Relaxed structures from a DFT study of TaCl5 adsorbed on TiN(111), with a full layer of NH in the places of the next N

They can include metastable forms and reference structures, such as a clean host or a free molecule. Learned potentials proposed many of the starting structures, and made any amorphous part.

A slab (Cl5H12N48O12TaTi48), relaxed in r2SCAN+rVV10 with the first 48 atoms held:
126
Lattice="10.3475 0 0 -5.1737 8.9612 0 0 0 31" pbc="T T F"
O 1.725 0 5
O 6.898 0 5
O -0.862 1.494 5
O 4.311 1.494 5
O 1.725 2.987 5
O 6.898 2.987 5
O -0.862 4.481 5
O 4.311 4.481 5
O -3.449 5.974 5
O 1.725 5.974 5
O -0.862 7.468 5
O 4.311 7.468 5
Ti 3.449 0 5.95
Ti 8.623 0 5.95
Ti 0.862 1.494 5.95
Ti 6.036 1.494 5.95
Ti -1.725 2.987 5.95
Ti 3.449 2.987 5.95
Ti 0.862 4.481 5.95
Ti 6.036 4.481 5.95
Ti -1.725 5.974 5.95
Ti 3.449 5.974 5.95
Ti -4.311 7.468 5.95
Ti 0.862 7.468 5.95
N 0 0 7.17
N 5.174 0 7.17
N 2.587 1.494 7.17
N 7.761 1.494 7.17
N 0 2.987 7.17
N 5.174 2.987 7.17
N -2.587 4.481 7.17
N 2.587 4.481 7.17
N 0 5.974 7.17
N 5.174 5.974 7.17
N -2.587 7.468 7.17
N 2.587 7.468 7.17
Ti 1.725 0 8.389
Ti 6.898 0 8.389
Ti -0.862 1.494 8.389
Ti 4.311 1.494 8.389
Ti 1.725 2.987 8.389
Ti 6.898 2.987 8.389
Ti -0.862 4.481 8.389
Ti 4.311 4.481 8.389
Ti -3.449 5.974 8.389
Ti 1.725 5.974 8.389
Ti -0.862 7.468 8.389
Ti 4.311 7.468 8.389
N 3.45 0 9.611
N 8.623 0 9.61
N 0.863 1.494 9.61
N 6.036 1.493 9.61
N -1.724 2.987 9.609
N 3.45 2.988 9.61
N 0.862 4.482 9.61
N 6.036 4.481 9.61
N -1.724 5.975 9.611
N 3.449 5.975 9.61
N -4.311 7.468 9.61
N 0.862 7.468 9.61
Ti 0.002 -0.001 10.831
Ti 5.175 0 10.834
Ti 2.589 1.497 10.832
Ti 7.761 1.496 10.831
Ti 0 2.99 10.83
Ti 5.174 2.986 10.83
Ti -2.585 4.479 10.831
Ti 2.587 4.48 10.831
Ti 0 5.976 10.834
Ti 5.175 5.977 10.831
Ti -2.587 7.469 10.833
Ti 2.586 7.469 10.833
N -0.863 1.496 12.045
N 1.726 2.989 12.05
N 6.899 2.986 12.049
N 4.31 4.479 12.045
N -3.448 5.977 12.049
N -3.448 8.96 12.049
N 6.897 0.001 12.05
N 4.312 1.494 12.053
N -0.862 4.481 12.052
N 1.723 5.974 12.05
N -0.862 7.468 12.052
N 4.314 7.468 12.051
Ti 3.45 0.004 13.291
Ti 8.623 0.003 13.283
Ti 0.867 1.499 13.276
Ti 6.04 1.498 13.294
Ti -1.721 2.991 13.296
Ti 3.453 2.992 13.296
Ti 0.866 4.485 13.293
Ti 6.041 4.484 13.275
Ti -1.723 5.979 13.291
Ti 3.449 5.981 13.285
Ti -4.313 7.472 13.307
Ti 0.866 7.472 13.295
N -0.001 0.005 14.342
N 2.587 1.495 14.347
N -2.587 4.481 14.347
N 5.173 5.972 14.342
N 2.585 7.469 14.347
N 5.174 0.001 14.355
N 7.763 1.495 14.351
N 0.001 2.983 14.353
N 5.175 2.994 14.354
N 2.589 4.481 14.351
N 0.001 5.975 14.355
N -2.587 7.468 14.354
H -0.012 0.1 15.353
H 2.552 1.463 15.362
H 7.786 1.455 15.366
H 0.004 2.955 15.369
H 5.178 3.006 15.369
H 2.612 4.506 15.366
H 7.725 4.495 15.361
H 5.167 5.853 15.351
H -0.007 5.97 15.37
H -2.602 7.461 15.371
H 2.604 7.462 15.364
H -0.007 8.951 15.371
Cl 1.576 0.077 17.529
Cl 8.724 0.078 17.535
Cl 3.547 5.846 17.543
Cl 6.748 5.846 17.529
Ta 5.15 7.443 18.145
Cl 5.161 7.446 20.378

A slab (Cl5H12N48O12TaTi48), relaxed in r2SCAN+rVV10 with the first 48 atoms held:
126
Lattice="10.3475 0 0 -5.1737 8.9612 0 0 0 31" pbc="T T F"
O 1.725 0 5
O 6.898 0 5
O -0.862 1.494 5
O 4.311 1.494 5
O 1.725 2.987 5
O 6.898 2.987 5
O -0.862 4.481 5
O 4.311 4.481 5
O -3.449 5.974 5
O 1.725 5.974 5
O -0.862 7.468 5
O 4.311 7.468 5
Ti 3.449 0 5.95
Ti 8.623 0 5.95
Ti 0.862 1.494 5.95
Ti 6.036 1.494 5.95
Ti -1.725 2.987 5.95
Ti 3.449 2.987 5.95
Ti 0.862 4.481 5.95
Ti 6.036 4.481 5.95
Ti -1.725 5.974 5.95
Ti 3.449 5.974 5.95
Ti -4.311 7.468 5.95
Ti 0.862 7.468 5.95
N 0 0 7.17
N 5.174 0 7.17
N 2.587 1.494 7.17
N 7.761 1.494 7.17
N 0 2.987 7.17
N 5.174 2.987 7.17
N -2.587 4.481 7.17
N 2.587 4.481 7.17
N 0 5.974 7.17
N 5.174 5.974 7.17
N -2.587 7.468 7.17
N 2.587 7.468 7.17
Ti 1.725 0 8.389
Ti 6.898 0 8.389
Ti -0.862 1.494 8.389
Ti 4.311 1.494 8.389
Ti 1.725 2.987 8.389
Ti 6.898 2.987 8.389
Ti -0.862 4.481 8.389
Ti 4.311 4.481 8.389
Ti -3.449 5.974 8.389
Ti 1.725 5.974 8.389
Ti -0.862 7.468 8.389
Ti 4.311 7.468 8.389
N 3.449 0 9.61
N 8.623 0 9.61
N 0.862 1.494 9.61
N 6.036 1.494 9.61
N -1.724 2.988 9.61
N 3.449 2.988 9.609
N 0.863 4.481 9.61
N 6.036 4.481 9.611
N -1.724 5.975 9.611
N 3.45 5.975 9.61
N -4.311 7.468 9.61
N 0.863 7.469 9.609
Ti 0.002 0 10.833
Ti 5.173 0 10.83
Ti 2.589 1.495 10.831
Ti 7.763 1.497 10.831
Ti -0.001 2.988 10.831
Ti 5.171 2.989 10.831
Ti -2.586 4.481 10.833
Ti 2.59 4.482 10.83
Ti 0.002 5.978 10.831
Ti 5.175 5.976 10.834
Ti -2.587 7.469 10.834
Ti 2.586 7.468 10.831
N 4.31 1.494 12.05
N 1.727 2.988 12.045
N 6.901 2.989 12.049
N -0.864 4.481 12.049
N 1.726 5.976 12.049
N 1.724 8.96 12.045
N 1.726 0 12.05
N -0.863 1.497 12.051
N 4.311 4.481 12.053
N -3.449 5.975 12.052
N -0.862 7.469 12.052
N 4.312 7.467 12.05
Ti 3.452 0.006 13.293
Ti 8.629 0.004 13.283
Ti 0.865 1.495 13.283
Ti 6.037 1.5 13.276
Ti -1.72 2.989 13.309
Ti 3.451 2.993 13.297
Ti 0.865 4.488 13.275
Ti 6.039 4.485 13.291
Ti -1.722 5.977 13.291
Ti 3.45 5.98 13.293
Ti -4.309 7.473 13.296
Ti 0.864 7.474 13.296
N 0.002 0 14.347
N 7.759 1.492 14.342
N 0.004 2.989 14.342
N 5.174 2.987 14.346
N 0.002 5.975 14.346
N 5.179 0.004 14.353
N 2.586 1.497 14.35
N -2.587 4.482 14.354
N 2.582 4.48 14.354
N 5.174 5.975 14.355
N -2.586 7.469 14.355
N 2.586 7.471 14.351
H 5.187 0.014 15.369
H 10.33 0.013 15.364
H 7.667 1.423 15.351
H 2.54 1.494 15.365
H 0.101 3.027 15.352
H 5.207 2.965 15.361
H 2.555 4.468 15.369
H 7.76 4.467 15.371
H -0.007 5.928 15.361
H 5.174 5.965 15.37
H -2.591 7.456 15.37
H 2.596 7.501 15.366
Cl 8.52 0.061 17.536
Cl 0.909 1.704 17.544
Cl 6.872 2.806 17.526
Cl -0.737 4.446 17.528
Ta -1.286 2.256 18.145
Cl -1.289 2.268 20.377

A slab (Cl5H12N48O12TaTi48), relaxed in r2SCAN+rVV10 with the first 48 atoms held:
126
Lattice="10.3475 0 0 -5.1737 8.9612 0 0 0 31" pbc="T T F"
O 1.725 0 5
O 6.898 0 5
O -0.862 1.494 5
O 4.311 1.494 5
O 1.725 2.987 5
O 6.898 2.987 5
O -0.862 4.481 5
O 4.311 4.481 5
O -3.449 5.974 5
O 1.725 5.974 5
O -0.862 7.468 5
O 4.311 7.468 5
Ti 3.449 0 5.95
Ti 8.623 0 5.95
Ti 0.862 1.494 5.95
Ti 6.036 1.494 5.95
Ti -1.725 2.987 5.95
Ti 3.449 2.987 5.95
Ti 0.862 4.481 5.95
Ti 6.036 4.481 5.95
Ti -1.725 5.974 5.95
Ti 3.449 5.974 5.95
Ti -4.311 7.468 5.95
Ti 0.862 7.468 5.95
N 0 0 7.17
N 5.174 0 7.17
N 2.587 1.494 7.17
N 7.761 1.494 7.17
N 0 2.987 7.17
N 5.174 2.987 7.17
N -2.587 4.481 7.17
N 2.587 4.481 7.17
N 0 5.974 7.17
N 5.174 5.974 7.17
N -2.587 7.468 7.17
N 2.587 7.468 7.17
Ti 1.725 0 8.389
Ti 6.898 0 8.389
Ti -0.862 1.494 8.389
Ti 4.311 1.494 8.389
Ti 1.725 2.987 8.389
Ti 6.898 2.987 8.389
Ti -0.862 4.481 8.389
Ti 4.311 4.481 8.389
Ti -3.449 5.974 8.389
Ti 1.725 5.974 8.389
Ti -0.862 7.468 8.389
Ti 4.311 7.468 8.389
N 3.45 0.001 9.61
N 8.623 0 9.61
N 0.863 1.494 9.609
N 6.036 1.494 9.609
N -1.724 2.987 9.61
N 3.449 2.988 9.61
N 0.863 4.481 9.611
N 6.036 4.481 9.61
N -1.724 5.975 9.61
N 3.449 5.975 9.61
N -4.311 7.468 9.61
N 0.863 7.468 9.611
Ti 0 0.003 10.831
Ti 5.176 0.004 10.831
Ti 2.587 1.497 10.83
Ti 7.76 1.493 10.83
Ti 0.002 2.986 10.832
Ti 5.174 2.986 10.831
Ti -2.585 4.484 10.831
Ti 2.587 4.483 10.834
Ti -0.001 5.976 10.833
Ti 5.173 5.975 10.833
Ti -2.585 7.467 10.831
Ti 2.588 7.468 10.834
N 1.724 0.003 12.045
N -0.861 1.493 12.05
N 4.312 1.496 12.05
N 6.897 2.986 12.045
N -0.862 4.484 12.049
N -0.862 7.466 12.049
N 6.899 0.001 12.052
N 1.725 2.987 12.053
N 4.31 4.481 12.05
N -3.446 5.975 12.051
N 1.725 5.975 12.052
N 4.31 7.469 12.05
Ti 3.454 0.006 13.275
Ti 8.627 0.005 13.293
Ti 0.866 1.498 13.297
Ti 6.04 1.498 13.296
Ti -1.72 2.991 13.276
Ti 3.453 2.991 13.294
Ti 0.864 4.486 13.291
Ti 6.036 4.487 13.284
Ti -1.725 5.979 13.309
Ti 3.453 5.979 13.296
Ti -4.312 7.471 13.283
Ti 0.864 7.472 13.29
N 5.174 0.002 14.346
N 0 2.988 14.346
N 7.76 4.479 14.342
N 5.172 5.976 14.347
N -2.587 7.472 14.342
N 0.003 0.001 14.35
N 2.588 1.489 14.354
N 7.762 1.5 14.353
N 5.176 2.988 14.351
N 2.588 4.482 14.355
N 0.001 5.975 14.353
N 2.587 7.469 14.355
H 2.591 1.459 15.369
H 7.766 1.512 15.369
H -0.036 3.005 15.361
H 5.198 3.012 15.366
H 7.747 4.366 15.352
H 2.579 4.476 15.371
H -0.011 5.969 15.37
H 5.194 5.966 15.364
H 2.579 7.458 15.371
H -2.605 7.577 15.352
H -5.15 8.921 15.365
H -0.037 8.93 15.361
Cl -1.012 4.355 17.532
Cl 6.137 4.434 17.533
Cl -0.941 7.548 17.522
Cl -4.14 7.624 17.547
Ta -2.573 5.99 18.145
Cl -2.561 5.989 20.377

A slab (Cl5H12N48O12TaTi48), relaxed in r2SCAN+rVV10 with the first 48 atoms held:
126
Lattice="10.3475 0 0 -5.1737 8.9612 0 0 0 31" pbc="T T F"
O 1.725 0 5
O 6.898 0 5
O -0.862 1.494 5
O 4.311 1.494 5
O 1.725 2.987 5
O 6.898 2.987 5
O -0.862 4.481 5
O 4.311 4.481 5
O -3.449 5.974 5
O 1.725 5.974 5
O -0.862 7.468 5
O 4.311 7.468 5
Ti 3.449 0 5.95
Ti 8.623 0 5.95
Ti 0.862 1.494 5.95
Ti 6.036 1.494 5.95
Ti -1.725 2.987 5.95
Ti 3.449 2.987 5.95
Ti 0.862 4.481 5.95
Ti 6.036 4.481 5.95
Ti -1.725 5.974 5.95
Ti 3.449 5.974 5.95
Ti -4.311 7.468 5.95
Ti 0.862 7.468 5.95
N 0 0 7.17
N 5.174 0 7.17
N 2.587 1.494 7.17
N 7.761 1.494 7.17
N 0 2.987 7.17
N 5.174 2.987 7.17
N -2.587 4.481 7.17
N 2.587 4.481 7.17
N 0 5.974 7.17
N 5.174 5.974 7.17
N -2.587 7.468 7.17
N 2.587 7.468 7.17
Ti 1.725 0 8.389
Ti 6.898 0 8.389
Ti -0.862 1.494 8.389
Ti 4.311 1.494 8.389
Ti 1.725 2.987 8.389
Ti 6.898 2.987 8.389
Ti -0.862 4.481 8.389
Ti 4.311 4.481 8.389
Ti -3.449 5.974 8.389
Ti 1.725 5.974 8.389
Ti -0.862 7.468 8.389
Ti 4.311 7.468 8.389
N 3.449 0.001 9.61
N 8.623 0 9.61
N 0.863 1.494 9.61
N 6.036 1.494 9.61
N -1.724 2.987 9.609
N 3.45 2.988 9.61
N 0.863 4.481 9.61
N 6.036 4.481 9.611
N -1.724 5.974 9.61
N 3.45 5.974 9.611
N -4.311 7.468 9.61
N 0.862 7.468 9.609
Ti 5.176 0 10.831
Ti 2.588 1.496 10.833
Ti 7.76 1.496 10.83
Ti -0.001 2.99 10.831
Ti 5.173 2.988 10.833
Ti -2.585 4.479 10.831
Ti 2.588 4.481 10.833
Ti 0.003 5.975 10.83
Ti 5.175 5.976 10.834
Ti -2.588 7.469 10.831
Ti 2.584 7.468 10.831
Ti -5.172 8.96 10.831
N 6.897 0 12.05
N -0.863 1.496 12.045
N -0.861 4.48 12.05
N 6.896 5.975 12.049
N -0.86 7.468 12.045
N 4.314 7.466 12.049
N 4.313 1.495 12.05
N 1.725 2.989 12.051
N 6.899 2.987 12.052
N 4.312 4.481 12.052
N 1.724 5.974 12.052
N -3.45 8.959 12.051
Ti 3.451 0.008 13.283
Ti 8.624 0.003 13.276
Ti 0.868 1.499 13.283
Ti 6.038 1.496 13.293
Ti -1.722 2.99 13.296
Ti 3.451 2.991 13.296
Ti 0.863 4.484 13.294
Ti 6.039 4.486 13.291
Ti -1.722 5.975 13.274
Ti 3.453 5.979 13.291
Ti -4.307 7.475 13.309
Ti 0.864 7.471 13.296
N -0.002 0.003 14.342
N 2.589 1.496 14.347
N -2.585 4.481 14.345
N -2.583 7.467 14.342
N 2.587 7.469 14.347
N 7.765 1.491 14.353
N -0.001 2.986 14.351
N 5.175 2.988 14.355
N 2.587 4.481 14.355
N -0.005 5.977 14.354
N 5.174 5.974 14.353
N 0 8.96 14.351
H 10.256 0.054 15.352
H 2.569 1.466 15.364
H 7.773 1.465 15.369
H 0.009 2.939 15.366
H 5.17 2.985 15.37
H -2.595 4.513 15.36
H 2.587 4.476 15.371
H -0.032 5.973 15.369
H 5.174 5.973 15.37
H -2.48 7.41 15.351
H 2.618 7.475 15.362
H -0.047 8.947 15.365
Cl 0.779 1.398 17.532
Cl -3.309 5.975 17.524
Cl 4.302 7.62 17.525
Cl -1.657 8.718 17.552
Ta -3.854 8.166 18.144
Cl -3.869 8.156 20.377

A slab (Cl5H12N48O12TaTi48), relaxed in rev-vdW-DF2 with the first 48 atoms held:
126
Lattice="10.362 0 0 -5.181 8.9737 0 0 0 31.0434" pbc="T T F"
O 1.727 0 5.007
O 6.908 0 5.007
O -0.863 1.496 5.007
O 4.317 1.496 5.007
O 1.727 2.991 5.007
O 6.908 2.991 5.007
O -0.863 4.487 5.007
O 4.317 4.487 5.007
O -3.454 5.982 5.007
O 1.727 5.982 5.007
O -0.863 7.479 5.007
O 4.317 7.479 5.007
Ti 3.454 0 5.958
Ti 8.635 0 5.958
Ti 0.863 1.496 5.958
Ti 6.045 1.496 5.958
Ti -1.727 2.991 5.958
Ti 3.454 2.991 5.958
Ti 0.863 4.487 5.958
Ti 6.045 4.487 5.958
Ti -1.727 5.982 5.958
Ti 3.454 5.982 5.958
Ti -4.317 7.479 5.958
Ti 0.863 7.479 5.958
N 0 0 7.18
N 5.181 0 7.18
N 2.591 1.496 7.18
N 7.772 1.496 7.18
N 0 2.991 7.18
N 5.181 2.991 7.18
N -2.591 4.487 7.18
N 2.591 4.487 7.18
N 0 5.982 7.18
N 5.181 5.982 7.18
N -2.591 7.479 7.18
N 2.591 7.479 7.18
Ti 1.727 0 8.401
Ti 6.908 0 8.401
Ti -0.863 1.496 8.401
Ti 4.317 1.496 8.401
Ti 1.727 2.991 8.401
Ti 6.908 2.991 8.401
Ti -0.863 4.487 8.401
Ti 4.317 4.487 8.401
Ti -3.454 5.982 8.401
Ti 1.727 5.982 8.401
Ti -0.863 7.479 8.401
Ti 4.317 7.479 8.401
N 3.454 0 9.623
N 8.635 0.001 9.623
N 0.864 1.496 9.623
N 6.044 1.496 9.623
N -1.727 2.992 9.622
N 3.454 2.992 9.623
N 0.864 4.488 9.623
N 6.045 4.488 9.624
N -1.727 5.983 9.624
N 3.455 5.984 9.624
N -4.317 7.478 9.623
N 0.864 7.479 9.623
Ti 0.001 0 10.848
Ti 5.18 0 10.847
Ti 2.593 1.498 10.848
Ti 7.773 1.498 10.846
Ti -0.001 2.993 10.847
Ti 5.179 2.993 10.847
Ti -2.59 4.488 10.848
Ti 2.593 4.489 10.847
Ti 0.002 5.987 10.848
Ti 5.183 5.984 10.849
Ti -2.59 7.48 10.849
Ti 2.59 7.479 10.848
N 1.729 0 12.066
N -0.864 1.498 12.066
N 4.316 1.497 12.066
N 1.73 2.992 12.063
N 6.909 2.994 12.063
N -0.865 4.487 12.065
N 4.317 4.488 12.069
N -3.454 5.983 12.067
N 1.728 5.985 12.067
N -0.863 7.479 12.069
N 4.318 7.477 12.066
N 1.727 8.972 12.062
Ti 3.456 0.004 13.309
Ti 8.639 0.004 13.299
Ti 0.866 1.497 13.298
Ti 6.044 1.5 13.288
Ti -1.724 2.991 13.316
Ti 3.456 2.995 13.312
Ti 0.865 4.492 13.295
Ti 6.047 4.489 13.306
Ti -1.726 5.984 13.304
Ti 3.454 5.989 13.309
Ti -4.315 7.483 13.307
Ti 0.865 7.483 13.311
N 0.004 0 14.37
N 5.186 0.004 14.38
N 2.59 1.498 14.378
N 7.773 1.494 14.368
N 0.003 2.994 14.368
N 5.183 2.991 14.375
N 2.587 4.486 14.381
N 7.769 4.486 14.376
N 0 5.981 14.377
N 5.181 5.985 14.381
N -2.59 7.479 14.381
N 2.59 7.481 14.377
H 5.195 0.021 15.405
H 2.543 1.492 15.402
H 7.659 1.452 15.386
H 0.065 3.017 15.391
H 5.216 2.97 15.4
H -2.574 4.47 15.402
H 2.568 4.477 15.405
H -0.007 5.945 15.402
H 5.183 5.979 15.405
H -2.598 7.469 15.406
H 2.6 7.517 15.402
H 5.166 8.97 15.396
Cl -1.168 4.26 17.585
Cl 3.642 8.74 17.597
Cl 0.916 1.824 17.655
Cl 6.731 2.199 17.681
Ta 9.009 2.014 18.242
Cl 9.018 2.023 20.486

A slab (Cl5H12N48O12TaTi48), relaxed in vdW-DF2 with the first 48 atoms held:
126
Lattice="10.6041 0 0 -5.3021 9.1834 0 0 0 31.7688" pbc="T T F"
O 1.768 0 5.124
O 7.069 0 5.124
O -0.883 1.531 5.124
O 4.418 1.531 5.124
O 1.768 3.061 5.124
O 7.069 3.061 5.124
O -0.883 4.592 5.124
O 4.418 4.592 5.124
O -3.535 6.122 5.124
O 1.768 6.122 5.124
O -0.883 7.653 5.124
O 4.418 7.653 5.124
Ti 3.534 0 6.098
Ti 8.837 0 6.098
Ti 0.883 1.531 6.098
Ti 6.186 1.531 6.098
Ti -1.768 3.061 6.098
Ti 3.534 3.061 6.098
Ti 0.883 4.592 6.098
Ti 6.186 4.592 6.098
Ti -1.768 6.122 6.098
Ti 3.534 6.122 6.098
Ti -4.418 7.653 6.098
Ti 0.883 7.653 6.098
N 0 0 7.348
N 5.302 0 7.348
N 2.651 1.531 7.348
N 7.953 1.531 7.348
N 0 3.061 7.348
N 5.302 3.061 7.348
N -2.651 4.592 7.348
N 2.651 4.592 7.348
N 0 6.122 7.348
N 5.302 6.122 7.348
N -2.651 7.653 7.348
N 2.651 7.653 7.348
Ti 1.768 0 8.597
Ti 7.069 0 8.597
Ti -0.883 1.531 8.597
Ti 4.418 1.531 8.597
Ti 1.768 3.061 8.597
Ti 7.069 3.061 8.597
Ti -0.883 4.592 8.597
Ti 4.418 4.592 8.597
Ti -3.535 6.122 8.597
Ti 1.768 6.122 8.597
Ti -0.883 7.653 8.597
Ti 4.418 7.653 8.597
N 3.535 0 9.848
N 8.837 0 9.847
N 0.884 1.531 9.847
N 6.185 1.531 9.847
N -1.767 3.062 9.846
N 3.534 3.062 9.847
N 0.884 4.593 9.847
N 6.186 4.592 9.848
N -1.767 6.123 9.848
N 3.535 6.123 9.848
N -4.418 7.653 9.847
N 0.884 7.654 9.846
Ti 2.655 1.534 11.101
Ti 7.956 1.534 11.098
Ti -0.002 3.063 11.098
Ti 5.299 3.063 11.099
Ti -2.65 4.592 11.101
Ti 2.654 4.592 11.099
Ti 0.003 6.128 11.1
Ti 5.304 6.125 11.102
Ti -2.652 7.655 11.101
Ti 2.649 7.652 11.1
Ti -5.3 9.182 11.1
Ti 0 9.182 11.099
N 1.769 -0.001 12.345
N -0.884 1.533 12.344
N 4.417 1.531 12.345
N 1.77 3.062 12.341
N 7.07 3.063 12.342
N -0.885 4.592 12.342
N 4.418 4.592 12.348
N -3.535 6.123 12.345
N 1.768 6.124 12.346
N -0.883 7.654 12.348
N 4.419 7.651 12.344
N 1.766 9.181 12.34
Ti 3.536 0.005 13.625
Ti 8.841 0.004 13.612
Ti 0.885 1.531 13.611
Ti 6.185 1.535 13.602
Ti -1.764 3.062 13.637
Ti 3.536 3.065 13.633
Ti 0.885 4.598 13.606
Ti 6.188 4.594 13.621
Ti -1.765 6.124 13.617
Ti 3.535 6.128 13.624
Ti -4.416 7.657 13.627
Ti 0.885 7.658 13.632
N 0.003 0 14.683
N 5.306 0.003 14.693
N 2.649 1.532 14.692
N 7.953 1.529 14.679
N 0.002 3.063 14.679
N 5.303 3.061 14.688
N 2.647 4.59 14.694
N 7.952 4.59 14.688
N 0 6.121 14.689
N 5.303 6.124 14.694
N -2.651 7.652 14.694
N 2.651 7.656 14.692
H 5.314 0.022 15.714
H 10.589 0 15.703
H 2.608 1.53 15.712
H 7.867 1.486 15.693
H 5.338 3.043 15.708
H 0.077 3.089 15.695
H -2.642 4.592 15.709
H 2.627 4.585 15.714
H -0.009 6.083 15.709
H 5.303 6.116 15.715
H -2.652 7.643 15.714
H 2.664 7.686 15.712
Cl -1.107 4.514 17.972
Cl 3.725 9.13 17.983
Cl 0.973 1.99 18.07
Cl 6.944 2.469 18.069
Ta 9.261 2.231 18.652
Cl 9.259 2.239 20.934
